Relaxed structures from a DFT study of an adlayer of CN on Al-terminated θ-CuAl2(001)

They can include metastable forms and reference structures, such as a clean host or a free molecule. Learned potentials proposed many of the starting structures, and made any amorphous part.

A slab (Al64C14Cu24N14), relaxed in rev-vdW-DF2 with the first 48 atoms held:
116
Lattice="12.0884 0 0 0 12.0884 0 0 0 25" pbc="T T F"
Al 3.979 0.957 6
Al 10.023 0.957 6
Al 0.957 2.065 6
Al 7.001 2.065 6
Al 5.088 3.979 6
Al 11.132 3.979 6
Al 2.065 5.088 6
Al 8.11 5.088 6
Al 3.979 7.001 6
Al 10.023 7.001 6
Al 0.957 8.11 6
Al 7.001 8.11 6
Al 5.088 10.023 6
Al 11.132 10.023 6
Al 2.065 11.132 6
Al 8.11 11.132 6
Cu 0 0 7.218
Cu 6.044 0 7.218
Cu 3.022 3.022 7.218
Cu 9.066 3.022 7.218
Cu 0 6.044 7.218
Cu 6.044 6.044 7.218
Cu 3.022 9.066 7.218
Cu 9.066 9.066 7.218
Al 2.065 0.957 8.435
Al 8.11 0.957 8.435
Al 5.088 2.065 8.435
Al 11.132 2.065 8.435
Al 0.957 3.979 8.435
Al 7.001 3.979 8.435
Al 3.979 5.088 8.435
Al 10.023 5.088 8.435
Al 2.065 7.001 8.435
Al 8.11 7.001 8.435
Al 5.088 8.11 8.435
Al 11.132 8.11 8.435
Al 0.957 10.023 8.435
Al 7.001 10.023 8.435
Al 3.979 11.132 8.435
Al 10.023 11.132 8.435
Cu 0 0 9.653
Cu 6.044 0 9.653
Cu 3.022 3.022 9.653
Cu 9.066 3.022 9.653
Cu 0 6.044 9.653
Cu 6.044 6.044 9.653
Cu 3.022 9.066 9.653
Cu 9.066 9.066 9.653
Al 3.978 0.923 10.716
Al 10.016 0.944 10.733
Al 2.209 5.177 10.708
Al 5.154 4.015 10.838
Al 11.171 4.033 10.816
Al 8.189 5.213 10.843
Al 6.958 8.122 10.764
Al 7.01 2.036 10.886
Al 0.946 2.06 10.885
Al 0.905 8.062 10.873
Al 5.027 10.026 10.928
Al 11.089 10.04 10.855
Al 1.979 11.211 10.859
Al 8.045 11.192 10.856
Al 10.21 7.127 11.083
Al 4.169 7.131 11.184
Cu 3.082 2.993 11.924
Cu 9.11 3.058 11.931
Cu 8.933 9.192 12.038
Cu 2.764 9.206 12.066
Cu 5.979 0.047 12.18
Cu 12.012 0.07 12.18
Cu 0.286 5.844 12.202
Cu 6.16 5.882 12.339
Al 3.7 11.222 13.101
Al 0.559 9.795 13.224
Al 9.853 11.141 13.167
C 4.249 6.755 13.308
Al 6.808 10.032 13.316
Al 2.195 7.259 13.427
Al 7.666 7.597 13.386
Al 7.879 0.968 13.615
Al 1.773 0.948 13.695
N 10.023 2.938 13.732
C 2.533 2.791 13.844
N 3.923 2.866 13.758
Al 1.78 4.633 13.842
Al 10.856 4.646 13.807
C 8.631 2.805 13.862
Al 4.718 4.566 13.884
Al 7.767 4.611 13.874
N 3.305 5.74 13.902
Al 4.85 1.247 14.004
Al 10.91 1.302 13.972
N 9.338 5.647 14.202
C 9.322 6.951 14.298
Al 5.269 7.933 14.583
Al 10.791 8.254 14.552
C 3.982 10.162 14.807
C 10.105 10.3 15.004
C 1.142 10.809 14.989
C 7.441 11.718 15.084
N 1.622 7.624 15.25
N 7.108 10.597 15.267
N 1.513 11.885 15.296
C 6.457 4.475 15.417
C 12.085 4.551 15.423
C 0.474 7.85 15.406
N 4.203 9.24 15.505
N 11.061 1.246 15.795
N 5.337 4.347 15.77
N 1.119 4.543 15.781
C 5.081 1.096 15.929
N 10.08 9.533 15.911
C 6.422 7.306 16.04
N 7.254 7.031 16.812
C 11.018 1.309 16.978
N 5.171 1.004 17.088

A slab (Al64C16Cu24N16), relaxed in rev-vdW-DF2 with the first 48 atoms held:
120
Lattice="12.0884 0 0 0 12.0884 0 0 0 25" pbc="T T F"
Al 3.979 0.957 6
Al 10.023 0.957 6
Al 0.957 2.065 6
Al 7.001 2.065 6
Al 5.088 3.979 6
Al 11.132 3.979 6
Al 2.065 5.088 6
Al 8.11 5.088 6
Al 3.979 7.001 6
Al 10.023 7.001 6
Al 0.957 8.11 6
Al 7.001 8.11 6
Al 5.088 10.023 6
Al 11.132 10.023 6
Al 2.065 11.132 6
Al 8.11 11.132 6
Cu 0 0 7.218
Cu 6.044 0 7.218
Cu 3.022 3.022 7.218
Cu 9.066 3.022 7.218
Cu 0 6.044 7.218
Cu 6.044 6.044 7.218
Cu 3.022 9.066 7.218
Cu 9.066 9.066 7.218
Al 2.065 0.957 8.435
Al 8.11 0.957 8.435
Al 5.088 2.065 8.435
Al 11.132 2.065 8.435
Al 0.957 3.979 8.435
Al 7.001 3.979 8.435
Al 3.979 5.088 8.435
Al 10.023 5.088 8.435
Al 2.065 7.001 8.435
Al 8.11 7.001 8.435
Al 5.088 8.11 8.435
Al 11.132 8.11 8.435
Al 0.957 10.023 8.435
Al 7.001 10.023 8.435
Al 3.979 11.132 8.435
Al 10.023 11.132 8.435
Cu 0 0 9.653
Cu 6.044 0 9.653
Cu 3.022 3.022 9.653
Cu 9.066 3.022 9.653
Cu 0 6.044 9.653
Cu 6.044 6.044 9.653
Cu 3.022 9.066 9.653
Cu 9.066 9.066 9.653
Al 6.904 8.206 10.649
Al 9.992 0.887 10.673
Al 5.293 3.902 10.704
Al 11.238 3.977 10.748
Al 2.25 5.221 10.682
Al 2.027 11.189 10.723
Al 3.982 0.942 10.772
Al 8.184 5.16 10.837
Al 1.055 2.038 10.919
Al 0.937 8.026 10.889
Al 11.178 10.001 10.905
Al 8.006 11.155 10.869
Al 7.128 1.908 11.033
Al 10.161 7.102 11.025
Al 4.973 10.09 11.006
Al 4.232 7.25 11.347
Cu 9.29 2.957 11.943
Cu 3.293 3.122 11.932
Cu 8.991 9.19 12.032
Cu 11.998 0.172 12.131
Cu 0.209 5.841 12.103
Cu 2.731 9.22 12.117
Cu 6.125 5.724 12.242
Cu 5.886 0.099 12.334
Al 9.912 11.269 13.034
Al 7.701 7.456 13.112
Al 6.865 9.948 13.196
Al 3.684 11.291 13.249
Al 1.044 10.489 13.332
C 4.407 6.737 13.36
Al 1.755 1.133 13.64
Al 1.773 4.725 13.6
Al 1.763 7.419 13.576
Al 7.869 4.533 13.654
N 10.153 2.844 13.839
C 2.629 2.937 13.796
Al 10.971 4.563 13.778
C 8.782 2.736 13.867
N 4.008 3.124 13.916
Al 7.753 1.013 13.967
N 3.093 6.095 13.985
N 9.442 5.539 14.142
Al 4.548 4.911 14.177
Al 4.856 1.468 14.317
C 9.064 6.75 14.403
Al 10.788 1.181 14.487
Al 5.515 7.894 14.61
C 10.169 10.258 14.73
C 4.038 10.113 14.872
C 7.39 11.448 15.034
N 0.511 7.439 15.089
N 0.533 1.363 15.19
N 6.456 1.938 15.31
C 0.172 4.492 15.332
C 6.676 4.853 15.3
C 1.039 10.347 15.281
N 7.08 10.33 15.26
N 4.33 9.13 15.449
N 9.964 9.638 15.711
N 1.262 4.541 15.773
N 5.6 5.031 15.768
C 11.667 7.44 15.797
C 3.861 0.814 15.883
Al 9.68 7.841 15.93
C 9.782 0.938 16.161
C 6.913 7.683 16.212
C 0.594 1.424 16.394
C 6.676 2.242 16.449
N 1.059 10.225 16.442
N 7.964 7.672 16.749
N 3.288 0.488 16.848
N 9.084 0.684 17.063

A slab (Al64C16Cu24N16), relaxed in rev-vdW-DF2 with the first 48 atoms held:
120
Lattice="12.0884 0 0 0 12.0884 0 0 0 25" pbc="T T F"
Al 3.979 0.957 6
Al 10.023 0.957 6
Al 0.957 2.065 6
Al 7.001 2.065 6
Al 5.088 3.979 6
Al 11.132 3.979 6
Al 2.065 5.088 6
Al 8.11 5.088 6
Al 3.979 7.001 6
Al 10.023 7.001 6
Al 0.957 8.11 6
Al 7.001 8.11 6
Al 5.088 10.023 6
Al 11.132 10.023 6
Al 2.065 11.132 6
Al 8.11 11.132 6
Cu 0 0 7.218
Cu 6.044 0 7.218
Cu 3.022 3.022 7.218
Cu 9.066 3.022 7.218
Cu 0 6.044 7.218
Cu 6.044 6.044 7.218
Cu 3.022 9.066 7.218
Cu 9.066 9.066 7.218
Al 2.065 0.957 8.435
Al 8.11 0.957 8.435
Al 5.088 2.065 8.435
Al 11.132 2.065 8.435
Al 0.957 3.979 8.435
Al 7.001 3.979 8.435
Al 3.979 5.088 8.435
Al 10.023 5.088 8.435
Al 2.065 7.001 8.435
Al 8.11 7.001 8.435
Al 5.088 8.11 8.435
Al 11.132 8.11 8.435
Al 0.957 10.023 8.435
Al 7.001 10.023 8.435
Al 3.979 11.132 8.435
Al 10.023 11.132 8.435
Cu 0 0 9.653
Cu 6.044 0 9.653
Cu 3.022 3.022 9.653
Cu 9.066 3.022 9.653
Cu 0 6.044 9.653
Cu 6.044 6.044 9.653
Cu 3.022 9.066 9.653
Cu 9.066 9.066 9.653
Al 4.029 0.96 10.735
Al 2.15 5.146 10.722
Al 6.96 8.124 10.74
Al 10.073 0.978 10.777
Al 5.176 3.999 10.844
Al 11.192 4.013 10.847
Al 8.17 5.196 10.848
Al 11.099 10.031 10.814
Al 2.021 11.227 10.849
Al 8.096 11.222 10.825
Al 0.968 2.023 10.946
Al 7.034 2.001 10.945
Al 0.946 8.07 10.859
Al 5.034 10.038 10.892
Al 4.099 7.133 11.099
Al 10.167 7.132 11.06
Cu 3.125 2.968 11.95
Cu 9.133 3.029 11.969
Cu 8.935 9.241 12.033
Cu 6.012 0.011 12.093
Cu 12.071 0.023 12.136
Cu 2.823 9.303 12.099
Cu 0.178 5.928 12.17
Cu 6.094 5.929 12.282
Al 0.516 9.785 13.099
C 4.169 6.818 13.209
Al 6.783 10.027 13.198
Al 9.962 11.208 13.18
Al 3.814 11.518 13.169
Al 2.119 7.376 13.44
Al 7.653 7.612 13.358
Al 1.663 4.73 13.698
C 2.33 2.844 13.819
Al 10.705 4.535 13.752
Al 4.576 4.612 13.809
Al 7.62 4.636 13.784
N 3.202 5.83 13.81
Al 7.265 1.084 13.948
C 8.385 2.773 13.851
N 3.708 2.937 13.883
N 9.774 2.86 13.894
Al 1.351 1.037 14.011
N 9.229 5.593 14.141
C 9.293 6.892 14.237
Al 5.237 7.965 14.485
Al 10.83 8.118 14.45
Al 10.23 1.218 14.673
C 4.062 10.225 14.694
C 1.121 10.698 14.797
Al 4.078 1.399 14.906
C 10.212 10.17 14.913
C 7.418 11.446 14.959
N 7.24 10.308 15.228
N 12.062 1.601 15.304
C 6.309 4.65 15.332
C 11.993 4.669 15.32
N 1.678 7.728 15.315
N 5.977 1.584 15.379
C 0.501 7.821 15.369
N 4.235 9.312 15.421
N 1.591 11.596 15.398
N 1.036 4.749 15.638
N 5.189 4.582 15.703
N 10.138 9.407 15.825
C 6.418 7.363 15.934
C 9.263 1.034 16.366
C 11.965 1.953 16.453
C 3.174 1.704 16.603
C 6.1 1.776 16.565
N 7.251 7.094 16.708
N 8.64 0.824 17.331
N 2.559 1.977 17.554

A slab (Al64C16Cu24N16), relaxed in rev-vdW-DF2 with the first 48 atoms held:
120
Lattice="12.0884 0 0 0 12.0884 0 0 0 25" pbc="T T F"
Al 3.979 0.957 6
Al 10.023 0.957 6
Al 0.957 2.065 6
Al 7.001 2.065 6
Al 5.088 3.979 6
Al 11.132 3.979 6
Al 2.065 5.088 6
Al 8.11 5.088 6
Al 3.979 7.001 6
Al 10.023 7.001 6
Al 0.957 8.11 6
Al 7.001 8.11 6
Al 5.088 10.023 6
Al 11.132 10.023 6
Al 2.065 11.132 6
Al 8.11 11.132 6
Cu 0 0 7.218
Cu 6.044 0 7.218
Cu 3.022 3.022 7.218
Cu 9.066 3.022 7.218
Cu 0 6.044 7.218
Cu 6.044 6.044 7.218
Cu 3.022 9.066 7.218
Cu 9.066 9.066 7.218
Al 2.065 0.957 8.435
Al 8.11 0.957 8.435
Al 5.088 2.065 8.435
Al 11.132 2.065 8.435
Al 0.957 3.979 8.435
Al 7.001 3.979 8.435
Al 3.979 5.088 8.435
Al 10.023 5.088 8.435
Al 2.065 7.001 8.435
Al 8.11 7.001 8.435
Al 5.088 8.11 8.435
Al 11.132 8.11 8.435
Al 0.957 10.023 8.435
Al 7.001 10.023 8.435
Al 3.979 11.132 8.435
Al 10.023 11.132 8.435
Cu 0 0 9.653
Cu 6.044 0 9.653
Cu 3.022 3.022 9.653
Cu 9.066 3.022 9.653
Cu 0 6.044 9.653
Cu 6.044 6.044 9.653
Cu 3.022 9.066 9.653
Cu 9.066 9.066 9.653
Al 9.949 0.893 10.681
Al 3.995 0.955 10.747
Al 2.226 5.196 10.695
Al 6.961 8.145 10.712
Al 2.043 11.239 10.668
Al 5.222 3.936 10.765
Al 11.21 3.991 10.758
Al 8.217 5.191 10.819
Al 0.997 2.055 10.909
Al 0.916 8.07 10.866
Al 11.149 10.037 10.947
Al 5.022 10.056 10.927
Al 7.994 11.12 10.939
Al 7.091 1.94 11.011
Al 10.218 7.112 11.075
Al 4.181 7.173 11.177
Cu 9.222 3.014 11.941
Cu 3.168 3.052 11.923
Cu 2.776 9.29 12.02
Cu 0.244 5.808 12.128
Cu 11.892 0.228 12.164
Cu 6.124 5.805 12.187
Cu 9.026 9.129 12.153
Cu 5.886 0.101 12.3
Al 3.646 11.336 13.133
Al 9.843 11.261 13.138
Al 2.131 7.289 13.236
Al 6.698 9.986 13.243
Al 1.026 10.502 13.21
C 4.219 6.815 13.317
Al 7.432 7.541 13.288
Al 1.673 1.101 13.715
Al 7.734 4.559 13.708
C 2.575 2.877 13.82
N 10.054 2.941 13.82
N 3.958 2.984 13.809
Al 1.739 4.684 13.818
Al 4.666 4.726 13.849
Al 10.83 4.691 13.773
C 8.684 2.776 13.857
N 3.204 5.852 13.898
Al 7.738 1.008 14.04
N 9.255 5.607 14.133
Al 4.811 1.375 14.32
C 8.98 6.863 14.328
Al 10.759 1.293 14.429
Al 10.185 8.354 14.527
Al 5.165 7.988 14.677
N 1.109 7.659 14.807
C 3.857 10.221 14.812
C 12.07 7.915 14.978
C 9.989 10.441 15.007
C 7.305 11.419 15.056
N 0.448 1.503 15.215
C 0.914 10.534 15.158
N 6.397 1.847 15.329
C 6.467 4.732 15.295
N 6.875 10.342 15.286
C 12.062 4.705 15.394
N 3.971 9.24 15.452
N 5.354 4.735 15.688
N 1.095 4.7 15.756
C 3.738 0.798 15.86
N 9.834 9.677 15.905
C 9.697 1.029 16.066
N 6.184 7.498 16.123
N 0.825 10.59 16.322
C 0.495 1.641 16.413
C 6.517 2.079 16.503
N 3.096 0.569 16.809
N 8.964 0.801 16.948
C 7.045 7.367 16.923

A slab (Al64C17Cu24N17), relaxed in rev-vdW-DF2 with the first 48 atoms held:
122
Lattice="12.0884 0 0 0 12.0884 0 0 0 25" pbc="T T F"
Al 3.979 0.957 6
Al 10.023 0.957 6
Al 0.957 2.065 6
Al 7.001 2.065 6
Al 5.088 3.979 6
Al 11.132 3.979 6
Al 2.065 5.088 6
Al 8.11 5.088 6
Al 3.979 7.001 6
Al 10.023 7.001 6
Al 0.957 8.11 6
Al 7.001 8.11 6
Al 5.088 10.023 6
Al 11.132 10.023 6
Al 2.065 11.132 6
Al 8.11 11.132 6
Cu 0 0 7.218
Cu 6.044 0 7.218
Cu 3.022 3.022 7.218
Cu 9.066 3.022 7.218
Cu 0 6.044 7.218
Cu 6.044 6.044 7.218
Cu 3.022 9.066 7.218
Cu 9.066 9.066 7.218
Al 2.065 0.957 8.435
Al 8.11 0.957 8.435
Al 5.088 2.065 8.435
Al 11.132 2.065 8.435
Al 0.957 3.979 8.435
Al 7.001 3.979 8.435
Al 3.979 5.088 8.435
Al 10.023 5.088 8.435
Al 2.065 7.001 8.435
Al 8.11 7.001 8.435
Al 5.088 8.11 8.435
Al 11.132 8.11 8.435
Al 0.957 10.023 8.435
Al 7.001 10.023 8.435
Al 3.979 11.132 8.435
Al 10.023 11.132 8.435
Cu 0 0 9.653
Cu 6.044 0 9.653
Cu 3.022 3.022 9.653
Cu 9.066 3.022 9.653
Cu 0 6.044 9.653
Cu 6.044 6.044 9.653
Cu 3.022 9.066 9.653
Cu 9.066 9.066 9.653
Al 5.202 3.838 10.641
Al 9.954 6.947 10.723
Al 9.994 0.905 10.826
Al 3.966 0.979 10.821
Al 7.166 1.917 10.806
Al 0.893 2.067 10.768
Al 11.172 3.999 10.752
Al 2.12 5.097 10.786
Al 8.056 5.065 10.798
Al 4.053 7.093 10.918
Al 0.97 8.145 10.863
Al 6.999 8.105 10.862
Al 5.107 10.053 10.874
Al 11.095 10.058 10.902
Al 8.044 11.061 10.95
Al 2.034 11.155 10.898
Cu 9.169 3.118 11.982
Cu 0.044 6.037 11.99
Cu 6.002 0.124 12.112
Cu 2.839 2.975 12.094
Cu 11.941 0.127 12.166
Cu 9.038 8.993 12.178
Cu 3.006 9.13 12.18
Cu 6.26 6.111 12.271
C 5.518 4.099 12.613
C 9.971 7.114 12.731
Al 3.883 5.213 12.926
Al 2.067 0.872 13.062
Al 5.164 8.203 13.222
Al 1.006 10.22 13.312
Al 4.177 11.041 13.32
Al 7.389 1.829 13.515
Al 11.557 8.1 13.539
Al 7.085 10 13.451
Al 4.614 1.858 13.564
N 5.986 3.176 13.625
Al 10.268 10.392 13.723
Al 7.344 4.476 13.844
N 9.45 6.359 13.769
C 0.828 6.635 13.796
Al 11.276 1.788 13.915
C 8.795 3.142 13.943
N 10.149 3.315 13.857
Al 1.585 3.957 13.873
N 0.324 5.372 13.938
Al 7.771 7.086 14.167
Al 2.367 7.816 14.326
Al 10.596 5.054 14.511
N 3.123 4.849 14.739
C 1.636 12.002 14.795
C 7.247 0.358 14.857
N 4.316 7.537 14.857
N 7.414 11.284 14.869
N 0.617 2.728 15.011
C 10.197 11.879 15.045
N 10.686 8.918 15.08
N 4.378 10.639 15.099
N 1.19 10.973 15.187
N 4.127 1.684 15.321
N 10.429 0.881 15.413
N 7.155 5.556 15.408
C 7.605 8.389 15.592
C 3.306 4.736 15.928
C 4.588 7.398 16.026
N 1.736 8.157 16.003
C 0.791 2.601 16.203
C 10.661 9.227 16.244
N 10.489 5.055 16.311
C 4.441 10.465 16.274
C 3.649 1.586 16.402
C 6.581 5.242 16.415
N 7.439 9.083 16.517
C 1.212 8.176 17.067
C 10.358 5.064 17.488

A slab (Al64C17Cu24N17), relaxed in rev-vdW-DF2 with the first 48 atoms held:
122
Lattice="12.0884 0 0 0 12.0884 0 0 0 25" pbc="T T F"
Al 3.979 0.957 6
Al 10.023 0.957 6
Al 0.957 2.065 6
Al 7.001 2.065 6
Al 5.088 3.979 6
Al 11.132 3.979 6
Al 2.065 5.088 6
Al 8.11 5.088 6
Al 3.979 7.001 6
Al 10.023 7.001 6
Al 0.957 8.11 6
Al 7.001 8.11 6
Al 5.088 10.023 6
Al 11.132 10.023 6
Al 2.065 11.132 6
Al 8.11 11.132 6
Cu 0 0 7.218
Cu 6.044 0 7.218
Cu 3.022 3.022 7.218
Cu 9.066 3.022 7.218
Cu 0 6.044 7.218
Cu 6.044 6.044 7.218
Cu 3.022 9.066 7.218
Cu 9.066 9.066 7.218
Al 2.065 0.957 8.435
Al 8.11 0.957 8.435
Al 5.088 2.065 8.435
Al 11.132 2.065 8.435
Al 0.957 3.979 8.435
Al 7.001 3.979 8.435
Al 3.979 5.088 8.435
Al 10.023 5.088 8.435
Al 2.065 7.001 8.435
Al 8.11 7.001 8.435
Al 5.088 8.11 8.435
Al 11.132 8.11 8.435
Al 0.957 10.023 8.435
Al 7.001 10.023 8.435
Al 3.979 11.132 8.435
Al 10.023 11.132 8.435
Cu 0 0 9.653
Cu 6.044 0 9.653
Cu 3.022 3.022 9.653
Cu 9.066 3.022 9.653
Cu 0 6.044 9.653
Cu 6.044 6.044 9.653
Cu 3.022 9.066 9.653
Cu 9.066 9.066 9.653
Al 3.996 0.923 10.731
Al 9.934 0.956 10.7
Al 9.942 6.889 10.695
Al 11.263 3.956 10.751
Al 4.908 4.146 10.85
Al 2.093 5.027 10.837
Al 0.978 8.138 10.786
Al 5.146 9.961 10.798
Al 11.121 10.038 10.845
Al 8.045 10.906 10.845
Al 1.017 2.029 10.878
Al 8.014 5.029 10.874
Al 3.949 6.996 10.871
Al 7.035 7.98 10.925
Al 2.048 11.142 10.917
Al 7.228 2.065 11.328
Cu 0.081 6.073 11.936
C 8.33 0.449 12.034
Cu 11.993 0.032 12.084
Cu 9.097 8.958 12.119
Cu 3.117 3.048 12.245
Cu 9.412 3.45 12.175
Cu 5.995 5.938 12.171
Cu 2.98 9.094 12.183
Cu 6.224 11.845 12.223
C 9.85 7.194 12.734
N 6.184 2.877 12.937
C 5.17 4.004 12.896
Al 2.322 0.873 13.036
Al 5.042 8.077 13.119
Al 11.526 8.231 13.182
Al 4.949 1.476 13.347
Al 10.31 1.506 13.273
Al 7.05 9.684 13.268
N 8.896 0.238 13.421
Al 0.966 10.315 13.409
Al 4.268 10.835 13.387
Al 10.079 10.822 13.375
N 9.387 6.359 13.672
Al 1.509 3.959 13.802
C 0.595 6.649 13.801
Al 7.768 3.343 13.873
N 0.195 5.361 13.853
Al 10.432 4.856 14.007
Al 7.551 6.491 13.979
Al 2.112 7.865 14.148
Al 7.367 0.31 14.513
C 11.573 2.078 14.694
Al 4.518 4.505 14.746
C 1.739 0.024 14.788
N 0.471 2.705 14.802
C 4.71 7.111 14.836
N 7.258 4.771 15.06
N 10.396 10.267 15.118
N 4.354 10.581 15.209
N 1.301 11.105 15.233
N 7.897 2.026 15.326
N 2.653 4.599 15.292
N 4.918 1.601 15.367
C 7.39 10.074 15.371
N 7.568 7.58 15.532
C 4.813 2.742 15.638
N 4.763 6.181 15.568
N 10.235 4.427 15.775
C 7.552 8.728 15.83
N 2.149 8.102 15.947
N 7.386 11.202 15.91
C 10.534 9.673 16.136
C 2.062 4.672 16.338
C 7.133 4.852 16.258
C 4.394 10.453 16.387
C 8.273 1.949 16.47
C 10.152 4.228 16.939
C 2.025 8.157 17.125

A slab (Al64C17Cu24N17), relaxed in rev-vdW-DF2 with the first 48 atoms held:
122
Lattice="12.0884 0 0 0 12.0884 0 0 0 25" pbc="T T F"
Al 3.979 0.957 6
Al 10.023 0.957 6
Al 0.957 2.065 6
Al 7.001 2.065 6
Al 5.088 3.979 6
Al 11.132 3.979 6
Al 2.065 5.088 6
Al 8.11 5.088 6
Al 3.979 7.001 6
Al 10.023 7.001 6
Al 0.957 8.11 6
Al 7.001 8.11 6
Al 5.088 10.023 6
Al 11.132 10.023 6
Al 2.065 11.132 6
Al 8.11 11.132 6
Cu 0 0 7.218
Cu 6.044 0 7.218
Cu 3.022 3.022 7.218
Cu 9.066 3.022 7.218
Cu 0 6.044 7.218
Cu 6.044 6.044 7.218
Cu 3.022 9.066 7.218
Cu 9.066 9.066 7.218
Al 2.065 0.957 8.435
Al 8.11 0.957 8.435
Al 5.088 2.065 8.435
Al 11.132 2.065 8.435
Al 0.957 3.979 8.435
Al 7.001 3.979 8.435
Al 3.979 5.088 8.435
Al 10.023 5.088 8.435
Al 2.065 7.001 8.435
Al 8.11 7.001 8.435
Al 5.088 8.11 8.435
Al 11.132 8.11 8.435
Al 0.957 10.023 8.435
Al 7.001 10.023 8.435
Al 3.979 11.132 8.435
Al 10.023 11.132 8.435
Cu 0 0 9.653
Cu 6.044 0 9.653
Cu 3.022 3.022 9.653
Cu 9.066 3.022 9.653
Cu 0 6.044 9.653
Cu 6.044 6.044 9.653
Cu 3.022 9.066 9.653
Cu 9.066 9.066 9.653
Al 5.209 3.87 10.656
Al 9.93 6.893 10.654
Al 11.036 10.075 10.741
Al 7.12 1.921 10.773
Al 11.19 3.912 10.759
Al 1.027 8.029 10.823
Al 6.945 8.134 10.767
Al 5.071 10.062 10.808
Al 2.066 11.189 10.774
Al 10.059 0.913 10.908
Al 3.985 0.952 10.851
Al 7.988 5.018 10.88
Al 3.969 7.064 10.935
Al 8.115 11.063 10.887
Al 1.03 2.008 10.972
Al 2.023 5.092 10.952
Cu 9.098 3.048 12.011
Cu 3.024 2.991 12.121
Cu 11.884 6.006 12.073
Cu 9.038 8.865 12.11
Cu 6.035 12.076 12.118
Cu 12.051 0.034 12.181
Cu 3.008 9.285 12.154
Cu 6.193 6.171 12.252
C 4.98 3.492 12.641
C 9.997 7.103 12.648
Al 0.463 9.658 12.818
Al 4.014 5.231 13.046
Al 5.074 8.194 13.224
Al 7.097 9.979 13.183
Al 7.286 1.682 13.459
N 5.819 2.908 13.636
Al 4.417 10.907 13.571
Al 1.938 11.788 13.598
Al 4.323 1.621 13.744
Al 1.432 4.081 13.668
Al 11.126 1.663 13.829
Al 7.782 7.282 13.753
N 9.944 3.214 13.932
N 9.501 6.504 13.863
C 8.583 3.115 13.979
Al 7 4.378 14.052
C 0.237 5.604 14.068
Al 11.112 7.903 14.144
C 7.61 12.085 14.434
Al 10.434 4.982 14.494
N 0.445 6.787 14.733
N 0.53 2.678 14.76
N 3.095 4.999 14.775
N 7.936 10.975 14.794
C 4.312 7.9 15.041
C 1.535 10.277 14.957
N 10.56 0.626 15.371
N 4.825 10.859 15.388
N 3.822 1.885 15.492
N 10.375 8.921 15.516
C 7.497 8.095 15.605
N 6.511 5.056 15.69
C 2.61 5.508 15.738
N 1.509 9.341 15.676
C 0.638 2.458 15.941
N 3.567 7.805 15.943
Al 1.686 7.402 16.046
C 10.086 11.871 16.023
Al 9.094 10.104 16.192
N 10.162 5.027 16.31
N 7.662 8.857 16.489
C 5.183 10.929 16.515
C 3.532 2.138 16.611
C 6.117 5.504 16.712
C 10.593 8.956 16.843
C 11.63 8.173 17.347
C 10.028 5.286 17.455
N 0.545 7.597 17.593

A slab (Al64C17Cu24N17), relaxed in rev-vdW-DF2 with the first 48 atoms held:
122
Lattice="12.0884 0 0 0 12.0884 0 0 0 25" pbc="T T F"
Al 3.979 0.957 6
Al 10.023 0.957 6
Al 0.957 2.065 6
Al 7.001 2.065 6
Al 5.088 3.979 6
Al 11.132 3.979 6
Al 2.065 5.088 6
Al 8.11 5.088 6
Al 3.979 7.001 6
Al 10.023 7.001 6
Al 0.957 8.11 6
Al 7.001 8.11 6
Al 5.088 10.023 6
Al 11.132 10.023 6
Al 2.065 11.132 6
Al 8.11 11.132 6
Cu 0 0 7.218
Cu 6.044 0 7.218
Cu 3.022 3.022 7.218
Cu 9.066 3.022 7.218
Cu 0 6.044 7.218
Cu 6.044 6.044 7.218
Cu 3.022 9.066 7.218
Cu 9.066 9.066 7.218
Al 2.065 0.957 8.435
Al 8.11 0.957 8.435
Al 5.088 2.065 8.435
Al 11.132 2.065 8.435
Al 0.957 3.979 8.435
Al 7.001 3.979 8.435
Al 3.979 5.088 8.435
Al 10.023 5.088 8.435
Al 2.065 7.001 8.435
Al 8.11 7.001 8.435
Al 5.088 8.11 8.435
Al 11.132 8.11 8.435
Al 0.957 10.023 8.435
Al 7.001 10.023 8.435
Al 3.979 11.132 8.435
Al 10.023 11.132 8.435
Cu 0 0 9.653
Cu 6.044 0 9.653
Cu 3.022 3.022 9.653
Cu 9.066 3.022 9.653
Cu 0 6.044 9.653
Cu 6.044 6.044 9.653
Cu 3.022 9.066 9.653
Cu 9.066 9.066 9.653
Al 5.141 3.791 10.527
Al 7.162 1.934 10.728
Al 11.19 4.021 10.737
Al 9.811 6.768 10.687
Al 0.915 2.077 10.796
Al 2.078 5.126 10.836
Al 6.944 8.132 10.762
Al 0.97 8.191 10.838
Al 8.167 11.089 10.81
Al 10.04 0.946 10.867
Al 4.009 0.978 10.864
Al 5.056 10.089 10.878
Al 2.035 11.176 10.873
Al 4.034 7.149 10.954
Al 11.075 10.128 10.967
Al 7.741 4.807 11.062
Cu 9.263 3.1 12.014
Cu 12.042 6.233 12.027
Cu 2.802 2.981 12.147
Cu 9.075 8.881 12.077
Cu 6.148 0.074 12.151
Cu 11.985 0.198 12.183
C 5.982 4.165 12.291
Cu 2.953 9.242 12.272
Cu 6.285 6.284 12.393
C 10.146 7.227 12.622
Al 4.141 5.096 12.689
Al 7.048 9.882 13.04
Al 2.194 0.749 13.092
Al 5.016 8.239 13.308
Al 0.758 10.19 13.3
Al 7.5 1.961 13.385
Al 4.629 1.999 13.515
N 6.046 3.269 13.469
Al 4.333 11.093 13.563
C 7.531 0.034 13.675
Al 8.044 7.251 13.734
C 0.757 6.65 13.915
N 9.839 6.654 13.92
Al 11.037 1.711 13.999
C 8.754 3.395 13.956
N 10.11 3.412 13.967
Al 1.587 3.884 14.015
N 0.38 5.357 13.961
Al 11.348 8.087 14.029
Al 7.17 4.601 14.266
N 7.864 11.076 14.309
Al 2.224 7.926 14.355
C 3.616 4.983 14.645
Al 10.675 5.111 14.58
C 1.571 11.959 14.82
N 0.479 2.635 15.038
N 4.17 7.753 15.022
N 1.011 10.995 15.223
N 4.288 1.823 15.321
N 2.774 4.649 15.403
N 5.098 11.033 15.4
N 10.054 0.979 15.516
C 7.536 8.154 15.463
C 10.523 9.164 15.517
N 6.664 5.017 15.964
N 1.507 8.245 16.035
C 9.255 0.4 16.143
N 9.864 9.895 16.143
Al 8.117 10.764 16.147
C 6.03 11.153 16.106
C 0.588 2.363 16.209
C 4.411 7.796 16.201
N 7.499 8.927 16.346
C 3.932 1.747 16.449
N 10.514 5.139 16.384
C 0.861 8.294 17.026
C 6.354 5.291 17.075
C 10.341 5.145 17.554
